Relaxed point defects in Ag3AsSe4 (Pmn21)

Each is one defect in a periodic cell, named by the atoms that it adds and removes. Nearby atoms may have rearranged, and its site needn't be the most stable one. Unless it was free, the lattice is the bulk crystal's, which may come from another functional.

One Se vacancy (Ag18As6Se23, charge -2), relaxed in r2SCAN+rVV10:
47
Lattice="0 7.4079 -6.6659 7.9753 0 -6.6659 -7.9753 -7.4079 -6.6659" pbc="T T T"
As -0.122 -1.511 -16.854
Ag 1.822 1.699 -16.94
Se -0.223 0.605 -15.784
Ag -2.337 -2.106 -13.85
Ag 2.401 -1.959 -13.626
As -3.993 1.532 -13.464
Ag 5.884 4.891 -13.488
As 4.075 1.463 -13.43
Se 2.019 3.325 -13.236
Ag 0.349 1.309 -13.114
Se -2.036 2.699 -13.003
Se -2.01 -4.638 -12.949
Ag 0.153 -6.143 -12.752
Se 0.032 -1.246 -12.713
Se -3.815 -0.559 -12.366
Ag 1.437 2.429 -10.802
Ag -1.695 2.231 -10.431
Ag -1.814 -5.195 -10.336
As 0.228 -1.594 -10.334
Ag 6.176 2.054 -10.35
Se -1.995 -2.566 -10.075
Ag 4.391 -0.613 -9.996
Se 5.824 4.763 -9.746
Ag -4.317 -1.329 -9.546
Se -6.358 -2.895 -9.386
Se 0.11 0.637 -9.439
Se -2.192 4.719 -9.4
Se 1.522 4.785 -9.415
Ag 3.656 6.312 -9.443
Se 3.713 1.701 -9.238
Se -4.205 -5.895 -9.15
Se -3.848 1.214 -9.141
Ag -2.329 -2.313 -7.569
Se 0.353 -2.169 -6.947
As 4.11 1.47 -6.894
Ag 2.498 5.211 -6.903
Ag 0.476 0.513 -6.68
Se -1.709 2.303 -6.27
Se 2.146 2.569 -6.102
Se -5.796 -4.548 -5.922
Se -3.501 -0.77 -5.949
Se 0.134 6.063 -5.855
Se 4.496 -0.531 -5.685
Ag 2.143 -1.374 -5.23
Ag 1.275 1.795 -3.777
As -0.385 -1.324 -3.602
Se -0.297 0.568 -2.146

One Ag vacancy (Ag17As6Se24, charge -1), relaxed in r2SCAN+rVV10:
47
Lattice="0 7.4079 -6.6659 7.9753 0 -6.6659 -7.9753 -7.4079 -6.6659" pbc="T T T"
As -0.148 -1.392 -16.919
Se 0.135 0.791 -16.214
Ag 5.727 5.246 -13.854
Ag -2.156 -2.266 -13.763
Ag -5.364 -2.069 -13.628
As 4.073 1.462 -13.617
Ag 2.625 -2.276 -13.51
Ag 0.285 1.022 -13.542
As -3.821 1.487 -13.521
Se -1.811 -4.835 -12.988
Se -1.821 2.611 -12.999
Ag 0.448 -6.302 -12.927
Se 2.243 2.669 -12.717
Se 0.177 -1.445 -12.604
Se -3.644 -0.592 -12.411
Ag 6.313 2.224 -10.546
Ag -2.001 2.156 -10.407
Ag -1.928 -5.207 -10.347
As -0.137 -1.42 -10.26
Ag 1.611 2.053 -10.233
Se -2.152 -2.559 -9.74
Ag -4.369 -1.078 -9.663
Se 5.86 4.82 -9.687
Ag 3.53 -1.18 -9.648
Ag 3.616 6.24 -9.624
Se 1.555 -2.841 -9.413
Se -6.38 -2.71 -9.309
Se -4.315 1.542 -9.251
Se 1.578 4.639 -9.327
Se -4.157 -5.977 -9.199
Se 3.987 1.395 -9.242
Se -0.266 0.644 -9.144
Ag -2.225 -2.237 -7.14
Ag 2.536 -2.161 -7.027
As 4.18 1.439 -6.885
Se -1.926 2.676 -6.434
Ag 0.289 1.217 -6.292
Se 2.384 2.766 -6.039
Se 0.131 -1.392 -5.939
Se 0.117 5.888 -5.937
Se -5.524 -4.738 -5.781
Se -3.701 -0.565 -5.765
Se 4.21 -0.619 -5.748
As -0.164 -1.447 -3.599
Ag 1.375 2.182 -3.633
Se -2.158 -2.597 -3.098
Se -0.255 0.586 -2.415

One interstitial Se atom (Ag18As6Se25, charge -2), loosely relaxed in r2SCAN+rVV10:
49
Lattice="0 7.4079 -6.6659 7.9753 0 -6.6659 -7.9753 -7.4079 -6.6659" pbc="T T T"
As -0.093 -1.511 -17.077
Ag 1.555 2.27 -16.876
Se -0.226 0.613 -16.037
Ag -2.447 -2.147 -14.181
Ag 5.649 5.131 -13.766
Se 0.163 -1.219 -13.728
As -3.72 1.479 -13.508
As 4.118 1.454 -13.475
Ag -5.276 -2.055 -13.432
Ag 0.439 -6.346 -13.081
Se -1.746 -4.643 -13.14
Se -1.712 2.689 -13.074
Ag 0.314 1.045 -12.542
Se 2.334 2.714 -12.541
Se -3.4 -0.607 -12.372
Se 4.164 -0.616 -12.338
Se 0.218 -3.049 -12.205
Ag -1.764 -4.98 -10.521
Ag -1.573 2.084 -10.528
Ag 6.004 2.096 -10.37
As -0.095 -1.152 -10.173
Ag 1.357 2.102 -10.041
Se 5.841 4.75 -10
Se -6.174 -2.83 -9.771
Ag -4.274 -1.017 -9.805
Se -2.148 4.669 -9.662
Se -2.064 -2.47 -9.588
Ag 3.596 -1.406 -9.502
Ag 3.602 6.23 -9.532
Se 3.773 1.209 -9.281
Se -3.879 -6.035 -9.227
Se -4.067 1.526 -9.18
Se 1.584 4.67 -9.203
Se 1.436 -2.683 -9.007
Se -0.398 0.695 -8.684
Ag -5.179 -2.097 -7.331
Ag -2.217 -2.105 -7.05
As 4.21 1.434 -6.959
Ag 2.662 -2.131 -6.782
Se -1.884 2.615 -6.255
Se -5.646 -4.548 -6.077
Ag 0.452 1.086 -6.095
Se 0.147 5.914 -6.069
Se 2.441 2.714 -6
Se 0.173 -1.522 -5.814
Se 4.328 -0.559 -5.677
As -0.208 -1.501 -3.497
Ag 1.665 1.912 -3.531
Se -0.275 0.605 -2.431

One interstitial Se atom (Ag18As6Se25, charge -1, atomic moments summing to 0.7 μB), relaxed in r2SCAN+rVV10:
49
Lattice="0 7.4079 -6.6659 7.9753 0 -6.6659 -7.9753 -7.4079 -6.6659" pbc="T T T"
As -0.096 -1.484 -17.056
Ag 1.555 2.277 -16.865
Se -0.235 0.631 -16.016
Ag -2.48 -2.186 -14.177
Se 0.11 -1.254 -13.709
Ag 5.65 5.118 -13.75
Ag -5.297 -2.025 -13.468
As 4.096 1.43 -13.49
As -3.675 1.473 -13.549
Ag 0.441 -6.359 -13.091
Se -1.765 -4.678 -13.14
Se -1.697 2.688 -13.086
Ag 0.318 1.033 -12.57
Se 2.32 2.704 -12.559
Se -3.386 -0.606 -12.403
Se 4.13 -0.645 -12.335
Se 0.225 -3.057 -12.195
Ag -1.769 -4.966 -10.513
Ag -1.571 2.097 -10.535
Ag 5.991 2.073 -10.368
As -0.051 -1.142 -10.162
Ag 1.375 2.104 -10.069
Se 5.86 4.737 -9.988
Ag -4.241 -1.007 -9.807
Se -6.161 -2.79 -9.704
Se -2.037 -2.45 -9.605
Se -2.134 4.675 -9.65
Ag 3.618 6.222 -9.567
Ag 3.61 -1.406 -9.484
Se 3.776 1.214 -9.251
Se -3.899 -6.022 -9.246
Se -4.062 1.533 -9.191
Se 1.595 4.673 -9.218
Se 1.45 -2.68 -8.989
Se -0.375 0.718 -8.697
Ag -5.224 -2.074 -7.328
Ag -2.238 -2.104 -7.061
As 4.182 1.444 -6.932
Ag 2.657 -2.113 -6.755
Se -1.913 2.584 -6.243
Se -5.574 -4.633 -6.069
Ag 0.42 1.088 -6.096
Se 2.398 2.736 -6.023
Se 0.155 5.894 -6.043
Se 0.16 -1.518 -5.817
Se 4.345 -0.55 -5.667
Ag 1.653 1.957 -3.555
As -0.199 -1.488 -3.494
Se -0.253 0.616 -2.43

One interstitial Ag atom (Ag19As6Se24, charge +1), relaxed in r2SCAN+rVV10:
49
Lattice="0 7.4079 -6.6659 7.9753 0 -6.6659 -7.9753 -7.4079 -6.6659" pbc="T T T"
As -0.276 -1.44 -16.807
Ag 1.409 2.061 -16.682
Se -0.436 0.584 -15.627
Ag 5.369 5.21 -14.217
Ag -1.97 -2.187 -13.77
As -3.569 1.628 -13.62
As 4.258 1.59 -13.594
Ag 2.719 -2.078 -13.548
Se -1.572 2.844 -13.308
Se -1.676 -4.789 -13.161
Ag 0.642 -6.098 -12.806
Ag 0.541 1.308 -12.743
Se 0.313 -1.309 -12.59
Se -3.185 -0.352 -12.376
Se 2.602 2.836 -12.444
Ag -5.579 -0.993 -12.198
Ag -1.557 2.123 -10.747
Ag -1.635 -5.213 -10.588
Ag 6.339 2.237 -10.6
As -0.138 -1.451 -10.267
Se -2.171 -2.608 -9.952
Ag 1.322 2.121 -9.96
Se 5.759 4.763 -9.671
Ag 3.623 6.403 -9.709
Ag 3.557 -1.051 -9.614
Se 1.625 4.728 -9.584
Ag -4.35 -1.048 -9.494
Se -4.084 -5.854 -9.27
Se 1.609 -2.758 -9.33
Se -6.371 -2.707 -9.334
Se -4.039 1.549 -9.272
Se 3.849 1.539 -9.24
Se -0.453 0.53 -9.026
Ag -2.304 -2.001 -7.414
Ag 1.283 4.252 -7.108
Ag 2.458 -2.087 -6.876
As 4.255 1.486 -6.917
Se -1.718 2.825 -6.512
Se 0.11 -1.138 -6.019
Ag 0.501 1.467 -5.963
Se -0.099 6.164 -5.883
Se -5.293 -4.563 -5.834
Se 4.364 -0.597 -5.818
Se -3.54 -0.445 -5.754
Se 2.71 2.771 -5.595
As -0.262 -1.434 -3.714
Se -2.228 -2.687 -3.381
Ag 1.296 2.09 -3.068
Se -0.549 0.478 -2.347

One interstitial As atom (Ag18As7Se24, charge +3), loosely relaxed in r2SCAN+rVV10:
49
Lattice="0 7.4079 -6.6659 7.9753 0 -6.6659 -7.9753 -7.4079 -6.6659" pbc="T T T"
Ag 1.4 2.015 -16.995
As -0.269 -1.497 -16.931
Se -0.424 0.592 -15.833
Ag 5.518 5.301 -14.087
Ag -2.395 -2.341 -13.924
As 4.247 1.506 -13.764
As -3.748 1.439 -13.571
Ag 0.492 0.622 -13.293
Se -1.69 2.522 -13.178
Ag -5.346 -2.03 -13.125
Ag 0.494 -6.322 -13.02
Se -1.806 -4.836 -13.017
Se 2.202 2.664 -13.004
Se 0.163 -1.822 -12.587
Se -3.416 -0.559 -12.356
As 1.993 0.39 -10.98
Ag 6.427 2.206 -10.734
Ag -1.799 2.046 -10.6
Ag -2.068 -5.181 -10.441
Ag 2.495 2.919 -10.427
As -0.329 -1.682 -10.237
Ag -4.643 -1.15 -9.787
Se 5.717 4.684 -9.84
Se -2.371 -2.619 -9.674
Ag 3.51 -1.334 -9.487
Se 0.018 0.553 -9.416
Se -4.076 1.404 -9.4
Ag 3.497 6.033 -9.301
Se -4.194 -6.164 -9.218
Se 1.475 -2.888 -9.209
Se -6.545 -2.786 -9.203
Se 4.06 1.226 -9.202
Se 1.335 4.658 -8.989
Ag -2.201 -2.335 -7.056
Ag -5.222 -2.075 -6.986
Ag 2.553 -2.018 -6.838
As 4.171 1.418 -6.733
Se -1.804 2.737 -6.616
Ag 0.343 1.169 -6.186
Se -5.502 -4.636 -6.011
Se 2.363 2.76 -5.963
Se 0.123 -1.411 -5.928
Se 0.079 5.917 -5.936
Se -3.571 -0.458 -5.8
Se 4.39 -0.654 -5.632
As -0.242 -1.473 -3.603
Ag 1.399 2.095 -3.501
Se -2.239 -2.698 -3.285
Se -0.438 0.566 -2.429

One interstitial As atom (Ag18As7Se24, charge +2, atomic moments summing to 0.7 μB), loosely relaxed in r2SCAN+rVV10:
49
Lattice="0 7.4079 -6.6659 7.9753 0 -6.6659 -7.9753 -7.4079 -6.6659" pbc="T T T"
Ag 1.507 2.04 -16.989
As -0.264 -1.498 -16.929
Se -0.344 0.603 -15.852
Ag 5.522 5.298 -14.072
Ag -2.374 -2.322 -13.929
As 4.266 1.516 -13.763
As -3.751 1.447 -13.575
Ag 0.523 0.736 -13.269
Se -1.694 2.528 -13.17
Ag -5.373 -2.035 -13.145
Se 2.312 2.758 -13.09
Ag 0.48 -6.321 -12.99
Se -1.793 -4.8 -13.034
Se 0.175 -1.729 -12.554
Se -3.434 -0.565 -12.372
As 1.872 0.368 -10.869
Ag 6.426 2.18 -10.759
Ag -1.779 2.099 -10.592
Ag -2.048 -5.24 -10.466
Ag 2.575 2.982 -10.489
As -0.377 -1.732 -10.194
Ag -4.646 -1.208 -9.769
Se 5.722 4.68 -9.842
Se -2.43 -2.694 -9.678
Ag 3.392 -1.42 -9.48
Se -4.003 1.303 -9.408
Se -0.049 0.535 -9.349
Ag 3.474 5.994 -9.31
Se -4.19 -6.198 -9.223
Se -6.564 -2.814 -9.205
Se 4.063 1.213 -9.243
Se 1.325 -2.96 -9.022
Se 1.303 4.623 -8.994
Ag -2.224 -2.322 -7.064
Ag -5.246 -2.059 -6.97
As 4.188 1.455 -6.81
Ag 2.614 -1.991 -6.738
Se -1.77 2.744 -6.633
Ag 0.339 1.139 -6.256
Se -5.535 -4.625 -6.048
Se 2.351 2.753 -6.017
Se 0.132 -1.436 -5.928
Se 0.061 5.927 -5.938
Se -3.566 -0.454 -5.806
Se 4.437 -0.572 -5.638
As -0.25 -1.463 -3.598
Ag 1.426 2.091 -3.558
Se -2.263 -2.669 -3.272
Se -0.394 0.585 -2.433

Se in place of one Ag atom (Ag17As6Se25, charge +3), loosely relaxed in r2SCAN+rVV10:
48
Lattice="0 7.4079 -6.6659 7.9753 0 -6.6659 -7.9753 -7.4079 -6.6659" pbc="T T T"
Ag 1.599 1.896 -16.959
As -0.194 -1.347 -16.757
Se -0.348 0.693 -15.646
Ag 5.46 5.214 -14.052
Ag -1.951 -2.119 -13.851
As -3.779 1.414 -13.618
As 4.16 1.51 -13.596
Se -1.754 2.571 -13.248
Se -2.012 -4.662 -12.971
Ag 0.42 1.053 -12.853
Se 2.357 2.792 -12.754
Se 0.389 -6.124 -12.671
Se 0.292 -1.567 -12.562
Se -3.72 -0.665 -12.523
Ag -1.536 2.07 -10.7
Ag 6.215 2.186 -10.564
Ag -1.989 -5.095 -10.342
Ag 1.605 2.094 -10.327
As -0.085 -1.525 -10.216
Ag -4.423 -1.066 -9.831
Se -2.149 -2.525 -9.716
Se 5.818 4.814 -9.75
Ag 3.555 6.235 -9.717
Ag 3.623 -1.266 -9.617
Se -4.261 -5.999 -9.263
Se 1.611 -2.872 -9.282
Se -6.368 -2.745 -9.347
Se 3.934 1.327 -9.299
Se -3.939 1.443 -9.296
Se 1.581 4.642 -9.325
Se -0.128 0.594 -9.146
Ag -2.23 -2.18 -7.14
Ag -5.235 -1.928 -7.127
Ag 2.542 -1.977 -6.94
As 4.04 1.477 -6.92
Ag 2.376 5.182 -6.843
Ag 0.187 1.036 -6.375
Se -1.839 2.74 -6.439
Se 0.111 -1.544 -5.963
Se 2.23 2.628 -5.952
Se -5.304 -4.502 -5.891
Se 0.141 6.378 -5.89
Se 4.352 -0.557 -5.753
Se -3.596 -0.49 -5.713
As -0.208 -1.541 -3.628
Ag 1.23 2.094 -3.363
Se -2.157 -2.772 -3.219
Se -0.527 0.466 -2.432

Se in place of one Ag atom (Ag17As6Se25, charge +1), loosely relaxed in r2SCAN+rVV10:
48
Lattice="0 7.4079 -6.6659 7.9753 0 -6.6659 -7.9753 -7.4079 -6.6659" pbc="T T T"
As -0.213 -1.635 -16.967
Se 1.671 1.5 -16.907
Se -0.197 0.482 -15.754
Ag 5.637 5.285 -13.938
Ag -2.221 -2.201 -13.823
As -3.75 1.5 -13.644
Ag -5.327 -2.056 -13.524
As 4.082 1.552 -13.508
Ag 2.61 -2.028 -13.449
Se -1.785 2.739 -13.244
Ag 0.431 -6.357 -13.074
Se -1.767 -4.773 -13.074
Ag 0.395 1.278 -12.75
Se 0.148 -1.316 -12.6
Se 2.393 2.898 -12.588
Se -3.595 -0.502 -12.404
Ag 6.302 2.212 -10.668
Ag -1.523 2.39 -10.663
Ag -1.778 -5.391 -10.531
As -0.192 -1.361 -10.258
Ag 1.41 2.081 -9.987
Se -2.054 -2.748 -9.834
Se 5.74 4.743 -9.747
Ag -4.365 -1.607 -9.559
Ag 3.509 -0.935 -9.642
Ag 3.488 6.186 -9.608
Se -4.04 -6.068 -9.312
Se 1.572 -2.578 -9.319
Se -4.133 1.031 -9.306
Se 3.912 1.603 -9.261
Se -6.547 -2.905 -9.154
Se 1.464 4.645 -9.22
Se -0.564 0.659 -9.051
Ag -2.302 -2.073 -7.31
Ag 2.546 -1.909 -6.97
As 4.186 1.529 -6.905
Se -1.855 2.714 -6.561
Se -5.556 -4.606 -6.162
Ag 0.352 1.181 -6.248
Se 0.105 -1.427 -5.951
Se 2.392 2.795 -5.991
Se 0.133 5.875 -5.955
Se -3.588 -0.479 -5.713
Se 4.34 -0.508 -5.735
As -0.23 -1.461 -3.612
Ag 1.452 2.027 -3.585
Se -2.274 -2.562 -3.183
Se -0.388 0.587 -2.461

Se in place of one Ag atom (Ag17As6Se25, charge +2, atomic moments summing to 0.7 μB), loosely relaxed in r2SCAN+rVV10:
48
Lattice="0 7.4079 -6.6659 7.9753 0 -6.6659 -7.9753 -7.4079 -6.6659" pbc="T T T"
Ag 1.509 1.975 -16.766
As -0.199 -1.334 -16.745
Se -0.451 0.668 -15.584
Ag 5.449 5.166 -14.07
Ag -1.999 -2.113 -13.864
As -3.755 1.434 -13.631
As 4.183 1.489 -13.61
Se -1.719 2.586 -13.253
Se -1.998 -4.676 -13.009
Ag 0.442 1.028 -12.859
Se 2.382 2.754 -12.725
Se 0.452 -6.032 -12.625
Se 0.279 -1.577 -12.561
Se -7.77 -0.938 -12.528
Se -3.717 -0.643 -12.535
Ag -1.542 2.068 -10.702
Ag 6.212 2.176 -10.561
Ag -1.999 -5.108 -10.388
Ag 1.524 2.066 -10.309
As -0.116 -1.527 -10.222
Ag -4.415 -1.036 -9.82
Se 5.833 4.787 -9.778
Se -2.173 -2.548 -9.731
Ag 3.581 6.213 -9.714
Ag 3.619 -1.237 -9.635
Se -6.357 -2.734 -9.4
Se 1.575 4.627 -9.363
Se -4.26 -6.006 -9.277
Se 1.615 -2.843 -9.289
Se 3.9 1.359 -9.311
Se -3.976 1.483 -9.3
Se -0.198 0.559 -9.11
Ag -2.212 -2.197 -7.15
Ag -5.266 -2.002 -7.132
Ag 2.532 -2.038 -6.91
As 4.073 1.459 -6.945
Ag 2.415 5.192 -6.907
Se -1.83 2.717 -6.45
Ag 0.25 1.095 -6.309
Se 0.108 -1.49 -5.973
Se 2.297 2.658 -5.937
Se -5.208 -4.506 -5.811
Se 4.367 -0.588 -5.777
Se -3.636 -0.527 -5.745
As -0.227 -1.539 -3.638
Ag 1.226 2.086 -3.41
Se -2.176 -2.786 -3.243
Se -0.503 0.456 -2.439

Se in place of one As atom (Ag18As5Se25, charge +1), relaxed in r2SCAN+rVV10:
48
Lattice="0 7.4079 -6.6659 7.9753 0 -6.6659 -7.9753 -7.4079 -6.6659" pbc="T T T"
As -0.207 -1.475 -16.952
Ag 1.383 2.044 -16.853
Se -0.395 0.531 -15.74
Ag -2.201 -2.164 -13.939
Ag 5.767 5.324 -13.928
Ag -5.339 -2.077 -13.642
Ag 2.665 -2.073 -13.601
As -3.774 1.469 -13.584
As 4.104 1.455 -13.608
Se -1.828 -4.781 -13.187
Se -1.763 2.627 -13.083
Ag 0.386 -6.244 -12.889
Ag 0.369 1.033 -12.915
Se 0.189 -1.568 -12.65
Se 2.355 2.685 -12.589
Se -3.606 -0.576 -12.439
Ag -1.67 -5.265 -10.644
Ag 6.308 2.12 -10.645
Ag -1.65 2.204 -10.508
Se -0.232 -1.431 -10.244
Ag 1.347 2.035 -10.052
Se 5.804 4.731 -9.83
Se -2.188 -2.683 -9.74
Ag -4.396 -1.17 -9.655
Ag 3.556 -1.173 -9.573
Ag 3.621 6.3 -9.65
Se 1.601 -2.825 -9.364
Se 1.602 4.656 -9.355
Se -4.058 -5.918 -9.266
Se -6.434 -2.754 -9.257
Se -4.138 1.439 -9.293
Se 3.859 1.412 -9.292
Se -0.481 0.666 -8.84
Ag -2.219 -2.224 -7.154
Ag 2.482 -2.183 -6.939
As 4.133 1.461 -6.944
Se -1.89 2.712 -6.523
Ag 0.298 1.321 -6.158
Se -5.531 -4.662 -5.972
Se 0.13 -1.312 -5.939
Se 2.444 2.795 -5.939
Se 0.166 5.959 -5.948
Se 4.237 -0.591 -5.802
Se -3.619 -0.545 -5.733
As -0.166 -1.454 -3.606
Ag 1.42 2.089 -3.498
Se -2.168 -2.613 -3.16
Se -0.354 0.559 -2.396

Ag in place of one Se atom (Ag19As6Se23, charge +1), relaxed in r2SCAN+rVV10:
48
Lattice="0 7.4079 -6.6659 7.9753 0 -6.6659 -7.9753 -7.4079 -6.6659" pbc="T T T"
As -0.167 -1.449 -16.871
Ag 1.24 2.226 -16.288
Se -0.504 0.463 -15.447
Ag 0.048 -4.18 -14.569
Ag -2.584 -2.17 -14.123
Ag 5.777 5.084 -13.669
As 4.171 1.464 -13.555
Ag -5.504 -2.084 -13.451
As -3.829 1.449 -13.519
Ag 0.469 1.877 -13.38
Se -1.925 2.754 -12.999
Se -1.909 -4.555 -12.857
Se 2.618 2.992 -12.577
Ag 0.326 -5.995 -12.399
Se -3.58 -0.636 -12.365
Se 3.959 -0.609 -12.432
As -0.115 -1.318 -10.568
Ag 1.388 2.074 -10.473
Ag 6.281 2.08 -10.447
Ag -1.757 2.17 -10.427
Ag -1.689 -5.146 -10.241
Se 5.81 4.73 -9.92
Ag 3.724 -1.024 -9.655
Se -1.955 -2.562 -9.629
Ag -4.144 -1.168 -9.597
Se -2.175 4.72 -9.6
Ag 3.508 6.325 -9.596
Se -6.316 -2.846 -9.48
Se 1.63 -2.59 -9.434
Se -4.135 -5.912 -9.216
Se -4.149 1.434 -9.223
Se 3.894 1.581 -9.226
Se 1.638 4.58 -9.241
Se -0.175 0.567 -9.149
Ag -5.341 -2.343 -7.123
Ag -2.239 -2 -7.101
Ag 2.533 -1.852 -7.06
As 4.182 1.483 -6.9
Ag 0.454 0.902 -6.438
Se -1.738 2.469 -6.358
Se 2.326 2.667 -5.99
Se 0.116 6.221 -5.854
Se 0.106 -1.606 -5.824
Se -5.448 -4.644 -5.66
Se 4.338 -0.539 -5.714
Ag 1.373 1.863 -3.63
As -0.178 -1.588 -3.462
Se -0.326 0.455 -2.283

Ag in place of one Se atom (Ag19As6Se23, charge -1), relaxed in r2SCAN+rVV10:
48
Lattice="0 7.4079 -6.6659 7.9753 0 -6.6659 -7.9753 -7.4079 -6.6659" pbc="T T T"
As -0.171 -1.413 -16.777
Ag 1.128 2.016 -16.517
Ag -0.786 0.653 -15.137
Ag -2.241 -2.149 -14.024
Ag 5.802 5.253 -13.775
As -3.839 1.487 -13.641
As 4.126 1.511 -13.638
Ag -5.443 -2.061 -13.491
Se -1.81 -4.765 -13.177
Se -1.814 2.677 -13.233
Se 0.184 -1.332 -12.723
Ag 0.481 1.28 -12.721
Se 2.497 2.874 -12.57
Ag 0.349 -6.255 -12.458
Se -3.589 -0.544 -12.477
Ag 6.389 2.079 -10.655
Ag -1.746 2.208 -10.673
Ag -1.588 -5.235 -10.558
As -0.246 -1.402 -10.358
Ag 1.448 2.076 -10.047
Se -2.244 -2.54 -9.901
Se 5.843 4.621 -9.886
Ag 3.632 -1.21 -9.731
Ag -4.52 -0.993 -9.69
Ag 3.71 6.086 -9.538
Se -6.298 -2.865 -9.4
Se 1.54 -2.709 -9.44
Se -3.94 -6.117 -9.338
Se 3.933 1.368 -9.338
Se -4.243 1.595 -9.314
Se 1.588 4.637 -9.298
Se -0.463 0.601 -9.126
Ag -2.255 -2.105 -7.325
Ag -5.341 -2.226 -7.053
Ag 2.576 -2.026 -7.099
As 4.178 1.487 -6.986
Se -1.801 2.618 -6.54
Ag 0.387 1.086 -6.231
Se 0.114 -1.505 -5.954
Se 2.385 2.753 -6.046
Se -5.509 -4.702 -5.875
Se 0.127 5.988 -5.872
Se -3.743 -0.559 -5.841
Se 4.248 -0.538 -5.783
As -0.174 -1.504 -3.596
Ag 1.504 1.989 -3.599
Se -2.148 -2.67 -3.052
Se -0.278 0.524 -2.419

Ag in place of one Se atom (Ag19As6Se23, charge -3), relaxed in r2SCAN+rVV10:
48
Lattice="0 7.4079 -6.6659 7.9753 0 -6.6659 -7.9753 -7.4079 -6.6659" pbc="T T T"
As -0.13 -1.578 -17.015
Ag 1.327 2.359 -16.702
Ag -0.278 0.554 -15.486
Ag -2.292 -2.112 -14.132
Ag 2.254 -2.228 -13.801
Ag 5.655 5.149 -13.774
As 4.072 1.466 -13.561
As -3.871 1.572 -13.589
Ag -5.297 -2.072 -13.507
Se 0.005 -0.901 -13.401
Se -1.746 -4.684 -13.211
Se -1.975 2.883 -13.05
Ag 0.353 1.605 -12.85
Se 3.984 -0.609 -12.449
Se -3.58 -0.466 -12.428
Se 2.539 2.891 -12.437
Ag 0.195 -6.505 -12.117
Ag 6.34 2.019 -10.609
Ag -1.679 2.149 -10.546
Ag -1.469 -5.046 -10.436
As -0.105 -1.478 -10.412
Ag 1.34 2.012 -10.048
Se 5.767 4.596 -10.023
Se -2.182 -2.552 -9.788
Se -6.259 -2.999 -9.657
Ag -4.462 -1.118 -9.677
Ag 3.578 -1.221 -9.52
Ag 3.668 6.107 -9.502
Se -3.779 -6.154 -9.287
Se 3.915 1.361 -9.347
Se 1.584 4.601 -9.34
Se -4.226 1.462 -9.24
Se 1.512 -2.643 -8.965
Se -0.449 0.463 -9.04
Ag -2.442 -1.982 -7.275
As 4.286 1.539 -7.008
Ag 2.651 -1.882 -6.724
Se -1.819 2.513 -6.487
Ag 0.487 1.022 -6.397
Se 2.438 2.713 -6.079
Se 0.147 5.758 -6.09
Se -5.78 -4.735 -6.047
Se 0.068 -1.52 -5.885
Se 4.484 -0.428 -5.678
Ag 1.677 1.793 -3.67
As -0.213 -1.503 -3.539
Se -2.19 -2.678 -3.019
Se -0.211 0.545 -2.404

As in place of one Se atom (Ag18As7Se23, charge -1), loosely relaxed in r2SCAN+rVV10:
48
Lattice="0 7.4079 -6.6659 7.9753 0 -6.6659 -7.9753 -7.4079 -6.6659" pbc="T T T"
As -0.117 -1.388 -17.072
Ag 1.429 2.302 -16.898
Se -0.316 0.637 -15.9
Ag -2.319 -2.31 -14.135
Ag 2.335 -1.459 -14.028
Ag 5.744 5.273 -13.866
As 4.117 1.44 -13.633
Ag -5.251 -2.111 -13.361
As -3.924 1.566 -13.339
Ag 0.371 0.501 -13.19
Se -1.956 -4.801 -13.092
Se -1.704 2.446 -13.094
Ag 0.475 -6.058 -12.833
Se 2.183 2.531 -12.778
Se 1.829 -3.869 -12.598
As 0.054 -2.069 -12.647
Se -3.282 -0.627 -12.518
Ag 6.337 2.107 -10.579
Ag -1.98 -5.102 -10.478
Ag -1.662 2.146 -10.529
As -0.119 -1.531 -10.203
Ag 1.46 2.033 -10.248
Ag -4.226 -1.05 -9.965
Se 5.901 4.753 -9.998
Ag 3.625 -1.137 -9.755
Se -6.272 -2.666 -9.601
Se -2.099 -2.632 -9.515
Ag 3.645 6.162 -9.43
Se 3.903 1.44 -9.285
Se -4.095 1.513 -9.333
Se 1.585 4.59 -9.225
Se -4.088 -6.062 -9.068
Se 1.636 -2.662 -9.092
Se -0.292 0.544 -9.047
Ag -2.053 -2.368 -6.927
As 4.089 1.397 -6.925
Ag 2.582 -2.274 -6.587
Se -1.911 2.673 -6.453
Ag 0.266 1.201 -6.216
Se 0.2 6.169 -6.073
Se 2.335 2.704 -5.978
Se 0.178 -1.37 -5.827
Se -3.698 -0.618 -5.842
Se 4.31 -0.606 -5.681
As -0.138 -1.488 -3.503
Ag 1.501 2.063 -3.443
Se -2.144 -2.651 -3.092
Se -0.33 0.558 -2.354

As in place of one Ag atom (Ag17As7Se24, charge +2), relaxed in r2SCAN+rVV10:
48
Lattice="0 7.4079 -6.6659 7.9753 0 -6.6659 -7.9753 -7.4079 -6.6659" pbc="T T T"
As -0.154 -1.516 -16.923
Se -0.257 0.51 -15.778
Ag 5.677 5.298 -13.953
Ag -2.312 -2.336 -13.89
Ag 2.497 -2.065 -13.656
Ag -5.387 -2.084 -13.594
As -3.726 1.388 -13.556
As 4.039 1.512 -13.546
Se -1.797 2.67 -13.203
Ag 0.335 -6.433 -13.126
Se -1.818 -4.833 -13.038
Ag 0.345 1.096 -12.888
Se 0.079 -1.488 -12.607
Se 2.326 2.721 -12.49
Se -3.572 -0.639 -12.409
Ag -1.472 2.217 -10.671
Ag 6.292 2.189 -10.696
Ag -1.891 -5.409 -10.488
As -0.22 -1.512 -10.285
As 1.635 -4.883 -10.194
Ag 1.36 2.003 -9.901
Se -2.137 -2.748 -9.781
Se 5.855 4.691 -9.782
Ag -4.344 -1.063 -9.729
Ag 3.897 -0.925 -9.717
Ag 3.655 6.146 -9.63
Se -4.135 1.666 -9.46
Se -6.293 -2.766 -9.381
Se 1.833 -2.5 -9.264
Se 1.579 4.623 -9.335
Se -4.161 -6.069 -9.192
Se 3.892 1.618 -9.238
Se -0.55 0.486 -9.031
Ag -2.324 -2.156 -7.259
As 4.141 1.483 -6.873
Ag 2.532 -2.149 -6.607
Se -1.911 2.672 -6.588
Ag 0.343 1.26 -6.188
Se -5.694 -4.732 -5.977
Se 0.058 -1.351 -5.971
Se 2.406 2.789 -5.917
Se 0.119 5.835 -5.94
Se -3.724 -0.571 -5.801
Se 4.356 -0.565 -5.725
As -0.148 -1.466 -3.629
Ag 1.368 2.082 -3.511
Se -2.124 -2.669 -3.159
Se -0.437 0.564 -2.472
